Relaxed structures from a DFT study of these cases:
- the reaction ZrH2* + F* + H2(g) → ZrH3* + HF(g) at a top Zr atom (originally bonded to already come out onto the surface, 6.4 Å from its site, and has 6 F) on fluorinated monoclinic ZrO2(-111), with 18.0 F per nm²
- the reaction ZrH3* + F* → Zr vacancy + ZrH3F(g) at a top Zr atom (originally bonded to already come out onto the surface, 6.4 Å from its site, and has 6 F) on fluorinated monoclinic ZrO2(-111), with 18.0 F per nm²
- the reaction Zr* + 4 F* → Zr vacancy + ZrF4(g) at a top Zr atom (originally bonded to already come out onto the surface, 6.4 Å from its site, and has 6 F) on fluorinated monoclinic ZrO2(-111), with 18.0 F per nm²
- the reaction Zr* + 4 F* + 3 H2(g) → Zr vacancy + ZrH3F(g) + 3 HF(g) at a top Zr atom (originally bonded to already come out onto the surface, 6.4 Å from its site, and has 6 F) on fluorinated monoclinic ZrO2(-111), with 18.0 F per nm²
- the reaction ZrH2* + F* + SiH4(g) → ZrH3* + SiH3F(g) at a top Zr atom (originally bonded to already come out onto the surface, 6.4 Å from its site, and has 6 F) on fluorinated monoclinic ZrO2(-111), with 18.0 F per nm²
- the reaction Zr* + 4 F* + 3 SiH4(g) → Zr vacancy + ZrH3F(g) + 3 SiH3F(g) at a top Zr atom (originally bonded to already come out onto the surface, 6.4 Å from its site, and has 6 F) on fluorinated monoclinic ZrO2(-111), with 18.0 F per nm²
- a top Zr atom (originally bonded to already come out onto the surface, 6.4 Å from its site, and has 6 F) carrying 2 H (the surface has 2 F fewer) on fluorinated monoclinic ZrO2(-111), with 18.0 F per nm²
- a top Zr atom (originally bonded to already come out onto the surface, 6.4 Å from its site, and has 6 F) carrying 3 H (the surface has 3 F fewer) on fluorinated monoclinic ZrO2(-111), with 18.0 F per nm²

They can include metastable forms and reference structures, such as a clean host or a free molecule. Learned potentials proposed many of the starting structures, and made any amorphous part.

A slab (F45H3O48Zr36), relaxed in r2SCAN+rVV10 with the first 48 atoms held:
132
Lattice="11.9703 0 0 -4.9808 11.1149 0 0 0 30" pbc="T T F"
F 9.416 1.998 6.005
F 3.769 5.708 6.004
F -1.879 9.416 6
F 6.556 1.361 6.582
F 0.907 5.067 6.582
F 7.224 8.771 6.582
F 2.499 2.951 6.812
F 8.819 6.657 6.812
F 3.168 10.36 6.813
F -0.054 2.424 6.918
F 6.268 6.127 6.92
F 0.618 9.832 6.919
F 1.662 0.015 7.116
F 7.983 3.722 7.116
F 2.332 7.427 7.116
F 10.669 0.321 7.457
F 5.018 4.027 7.457
F -0.633 7.733 7.457
Zr 9.733 2.516 7.792
Zr 4.082 6.221 7.793
Zr -1.568 9.925 7.79
O 4.276 0.652 7.855
O -1.375 4.358 7.854
O 4.945 8.062 7.856
Zr 6.382 0.217 8.083
Zr 0.73 3.923 8.081
Zr 7.05 7.628 8.082
Zr 3.832 2.529 8.253
Zr -1.818 6.235 8.253
Zr 4.502 9.94 8.254
F 8.421 0.907 8.529
F 2.77 4.612 8.528
F -2.88 8.319 8.529
Zr 0.496 0.382 8.725
Zr 6.815 4.087 8.724
Zr 1.165 7.793 8.724
F 1.828 2.098 8.913
F 8.149 5.802 8.914
F 2.499 9.507 8.915
O 5.924 2.207 8.965
O 0.273 5.912 8.964
O 6.593 9.617 8.966
O -0.662 2.122 9.224
O 5.658 5.827 9.225
O 0.008 9.533 9.225
O 8.57 3.279 9.473
O 2.92 6.984 9.473
O -2.73 10.69 9.473
O 3.836 2.946 10.212
O -1.808 6.637 10.203
O 4.525 10.408 10.192
O 6.647 0.247 10.525
O 1.018 3.923 10.534
O 7.331 7.629 10.534
O 0.233 0.306 10.828
O 6.55 4.008 10.82
O 0.894 7.701 10.843
Zr 5.553 2.025 11.133
Zr -0.084 5.73 11.148
Zr 6.201 9.431 11.143
Zr -0.251 2.351 11.318
O 4.915 7.866 11.266
Zr 0.385 9.775 11.348
O 4.245 0.469 11.35
O -1.373 4.146 11.352
Zr 6.04 6.068 11.374
Zr 8.61 3.541 11.466
Zr 2.956 7.248 11.549
O -1.597 9.141 11.539
Zr -2.704 10.954 11.545
O 9.774 1.755 11.614
O 4.076 5.442 11.59
Zr -2.873 7.578 11.746
Zr 8.438 0.181 11.763
Zr 2.775 3.88 11.805
O 2.457 9.336 12.027
O 8.116 5.57 12.095
O 1.732 1.894 12.162
O 7.373 2 12.32
O 1.663 5.66 12.373
O -4.008 9.385 12.353
O 4.515 2.964 12.689
O -1.155 6.63 12.688
O 5.136 10.336 12.677
H -0.222 2.733 13.392
O 6.1 6.452 13.428
O 0.409 9.988 13.4
F 9.081 3.78 13.578
O 3.362 7.52 13.624
O -2.354 11.039 13.647
O 8.053 0.021 13.921
O 2.383 3.706 13.928
O -3.248 7.458 13.875
F 0.104 0.233 13.985
F 6.619 3.844 13.952
F 0.864 7.489 14.028
Zr 2.184 9.213 14.142
Zr 7.871 5.595 14.231
F 5.692 1.248 14.329
Zr 1.653 1.743 14.321
H -0.04 4.89 14.437
F 6.232 8.861 14.491
Zr 4.516 3.342 14.655
Zr -1.174 7.057 14.662
Zr -3.635 9.445 14.662
Zr 5.113 10.877 14.671
Zr 7.625 1.981 14.841
O 9.722 1.738 14.875
Zr 1.911 5.637 14.86
O 4.047 5.258 15.052
Zr 4.883 7.123 15.095
O -1.6 8.992 15.08
Zr -0.714 10.862 15.11
O 3.445 1.781 15.256
O -2.292 5.521 15.283
Zr -1.449 3.577 15.393
F 3.944 9.302 15.407
F 0.311 2.393 15.718
H 8.452 3.539 15.755
F 6.666 5.918 15.79
F 1.116 9.784 15.762
F 2.695 7.219 15.931
F -3.232 11.106 15.861
F 5.993 2.944 16.046
F 0.195 6.549 16.086
F 8.04 8.451 16.262
F 6.107 10.715 16.299
F 7.639 0.907 16.396
F 1.759 4.506 16.375
F 5.169 7.595 16.897
F -0.675 11.023 16.987
F -1.403 3.657 17.256

A slab (F45H3O48Zr36), relaxed in r2SCAN+rVV10 with the first 48 atoms held:
132
Lattice="11.9703 0 0 -4.9808 11.1149 0 0 0 30" pbc="T T F"
F 9.416 1.998 6.005
F 3.769 5.708 6.004
F -1.879 9.416 6
F 6.556 1.361 6.582
F 0.907 5.067 6.582
F 7.224 8.771 6.582
F 2.499 2.951 6.812
F 8.819 6.657 6.812
F 3.168 10.36 6.813
F -0.054 2.424 6.918
F 6.268 6.127 6.92
F 0.618 9.832 6.919
F 1.662 0.015 7.116
F 7.983 3.722 7.116
F 2.332 7.427 7.116
F 10.669 0.321 7.457
F 5.018 4.027 7.457
F -0.633 7.733 7.457
Zr 9.733 2.516 7.792
Zr 4.082 6.221 7.793
Zr -1.568 9.925 7.79
O 4.276 0.652 7.855
O -1.375 4.358 7.854
O 4.945 8.062 7.856
Zr 6.382 0.217 8.083
Zr 0.73 3.923 8.081
Zr 7.05 7.628 8.082
Zr 3.832 2.529 8.253
Zr -1.818 6.235 8.253
Zr 4.502 9.94 8.254
F 8.421 0.907 8.529
F 2.77 4.612 8.528
F -2.88 8.319 8.529
Zr 0.496 0.382 8.725
Zr 6.815 4.087 8.724
Zr 1.165 7.793 8.724
F 1.828 2.098 8.913
F 8.149 5.802 8.914
F 2.499 9.507 8.915
O 5.924 2.207 8.965
O 0.273 5.912 8.964
O 6.593 9.617 8.966
O -0.662 2.122 9.224
O 5.658 5.827 9.225
O 0.008 9.533 9.225
O 8.57 3.279 9.473
O 2.92 6.984 9.473
O -2.73 10.69 9.473
O 3.837 2.945 10.205
O -1.812 6.662 10.207
O 4.533 10.414 10.191
O 6.659 0.231 10.528
O 1.024 3.935 10.535
O 7.327 7.643 10.554
O 0.234 0.306 10.825
O 6.545 4.008 10.813
O 0.901 7.702 10.845
Zr 5.572 2.017 11.124
Zr -0.11 5.746 11.159
Zr 6.205 9.442 11.158
O 4.259 0.457 11.319
Zr -0.265 2.353 11.275
O -1.386 4.155 11.271
O 4.903 7.868 11.275
Zr 0.387 9.771 11.345
Zr 6.035 6.077 11.364
Zr 8.599 3.554 11.474
Zr 2.96 7.246 11.538
O -1.592 9.148 11.55
Zr -2.688 10.961 11.543
O 9.782 1.77 11.633
O 4.063 5.433 11.607
Zr 8.452 0.18 11.777
Zr 2.775 3.848 11.795
Zr -2.864 7.574 11.792
O 2.471 9.327 12.041
O 1.734 1.896 12.146
O 8.087 5.589 12.072
O 7.388 1.997 12.292
O 1.645 5.666 12.405
O -3.977 9.392 12.372
O 4.505 2.911 12.663
O -1.144 6.653 12.709
O 5.128 10.312 12.676
F -0.188 2.801 13.401
O 6.067 6.467 13.426
O 0.411 9.936 13.412
F 9.262 3.984 13.548
O 2.733 0.041 13.646
O 3.261 7.446 13.658
O 8.053 0.048 13.935
O 2.454 3.701 13.945
O 6.644 3.797 14.037
O -3.254 7.433 13.959
O 0.159 0.22 14.15
Zr 2.192 9.237 14.138
Zr 7.708 5.508 14.195
F 5.63 1.23 14.344
Zr 1.551 1.685 14.3
F 0.815 7.466 14.431
F -0.143 5.096 14.544
F 6.237 8.85 14.528
Zr 4.674 3.429 14.593
Zr -3.654 9.538 14.648
Zr 2.111 5.678 14.667
Zr -1.296 7.082 14.749
Zr 5.201 10.952 14.686
O 9.688 1.817 14.854
Zr 7.585 2.017 14.871
O 4.165 5.293 15.025
O -1.606 9.038 15.071
Zr 4.911 7.225 15.213
Zr -0.688 10.817 15.152
Zr -1.46 3.592 15.33
H -2.449 5.487 15.315
F 3.98 9.287 15.339
F 3.448 1.884 15.365
H 8.5 3.695 15.72
F 0.32 2.523 15.795
F 6.71 6.114 15.838
F 1.139 9.814 15.781
F 1.988 0.052 15.895
F 2.838 7.167 15.996
F 5.882 2.856 16.142
F 1.657 4.846 16.315
F 8.012 8.673 16.312
F 7.626 0.978 16.452
F -0.719 6.697 16.532
F 5.874 10.745 16.458
F 4.452 0.121 16.982
F 5.192 7.684 17.009
H 10.219 3.829 17.11

A slab (F45H3O48Zr36), relaxed in r2SCAN+rVV10 with the first 48 atoms held:
132
Lattice="11.9703 0 0 -4.9808 11.1149 0 0 0 30" pbc="T T F"
F 9.416 1.998 6.005
F 3.769 5.708 6.004
F -1.879 9.416 6
F 6.556 1.361 6.582
F 0.907 5.067 6.582
F 7.224 8.771 6.582
F 2.499 2.951 6.812
F 8.819 6.657 6.812
F 3.168 10.36 6.813
F -0.054 2.424 6.918
F 6.268 6.127 6.92
F 0.618 9.832 6.919
F 1.662 0.015 7.116
F 7.983 3.722 7.116
F 2.332 7.427 7.116
F 10.669 0.321 7.457
F 5.018 4.027 7.457
F -0.633 7.733 7.457
Zr 9.733 2.516 7.792
Zr 4.082 6.221 7.793
Zr -1.568 9.925 7.79
O 4.276 0.652 7.855
O -1.375 4.358 7.854
O 4.945 8.062 7.856
Zr 6.382 0.217 8.083
Zr 0.73 3.923 8.081
Zr 7.05 7.628 8.082
Zr 3.832 2.529 8.253
Zr -1.818 6.235 8.253
Zr 4.502 9.94 8.254
F 8.421 0.907 8.529
F 2.77 4.612 8.528
F -2.88 8.319 8.529
Zr 0.496 0.382 8.725
Zr 6.815 4.087 8.724
Zr 1.165 7.793 8.724
F 1.828 2.098 8.913
F 8.149 5.802 8.914
F 2.499 9.507 8.915
O 5.924 2.207 8.965
O 0.273 5.912 8.964
O 6.593 9.617 8.966
O -0.662 2.122 9.224
O 5.658 5.827 9.225
O 0.008 9.533 9.225
O 8.57 3.279 9.473
O 2.92 6.984 9.473
O -2.73 10.69 9.473
O 3.835 2.944 10.205
O -1.811 6.664 10.207
O 4.533 10.412 10.191
O 6.657 0.229 10.527
O 1.023 3.937 10.533
O 7.329 7.643 10.556
O 0.233 0.306 10.824
O 6.544 4.007 10.814
O 0.901 7.703 10.845
Zr 5.57 2.015 11.124
Zr -0.108 5.747 11.157
Zr 6.205 9.442 11.16
O 4.255 0.457 11.318
Zr -0.273 2.356 11.271
O -1.387 4.156 11.267
O 4.904 7.867 11.275
Zr 0.386 9.771 11.344
Zr 6.037 6.077 11.367
Zr 8.596 3.552 11.474
Zr 2.961 7.247 11.539
O -1.594 9.148 11.549
Zr -2.691 10.96 11.545
O 9.781 1.767 11.63
O 4.065 5.434 11.607
Zr 8.453 0.177 11.778
Zr 2.775 3.852 11.792
Zr -2.865 7.574 11.792
O 2.471 9.327 12.041
O 1.71 1.906 12.148
O 8.095 5.586 12.073
O 7.386 1.992 12.29
O 1.648 5.669 12.404
O -3.978 9.393 12.373
O 4.499 2.907 12.661
O -1.14 6.651 12.709
O 5.129 10.311 12.677
F -0.227 2.824 13.429
O 6.074 6.467 13.424
O 0.412 9.938 13.412
F 9.258 3.933 13.535
O 2.734 0.036 13.645
O 3.262 7.449 13.662
O 8.06 0.05 13.936
O 2.45 3.703 13.939
O 6.643 3.798 14.024
O -3.25 7.434 13.959
Zr 2.195 9.242 14.138
O 0.158 0.229 14.15
Zr 7.72 5.499 14.192
F 5.637 1.234 14.348
Zr 1.543 1.696 14.289
F 0.82 7.469 14.446
F -0.111 5.099 14.544
F 6.243 8.848 14.527
Zr 4.676 3.425 14.59
Zr 2.113 5.674 14.673
Zr -1.29 7.085 14.744
Zr -3.651 9.54 14.652
Zr 5.207 10.948 14.694
O 9.701 1.803 14.888
Zr 7.598 2.027 14.86
O 4.172 5.291 15.014
O -1.603 9.039 15.076
Zr 4.917 7.221 15.209
Zr -0.689 10.823 15.151
Zr -1.403 3.574 15.343
H -2.422 5.468 15.259
F 3.981 9.282 15.343
F 3.444 1.885 15.358
H 0.315 2.497 15.681
H 8.5 3.71 15.696
F 6.722 6.111 15.831
F 1.141 9.82 15.78
F 1.986 0.053 15.896
F 2.843 7.146 16.006
F 5.889 2.872 16.138
F 1.673 4.799 16.308
F 8.019 8.669 16.313
F 7.621 0.996 16.447
F -0.75 6.668 16.532
F 5.888 10.721 16.461
F 4.45 0.129 16.98
F 5.2 7.674 17.006
F -1.372 3.719 17.199
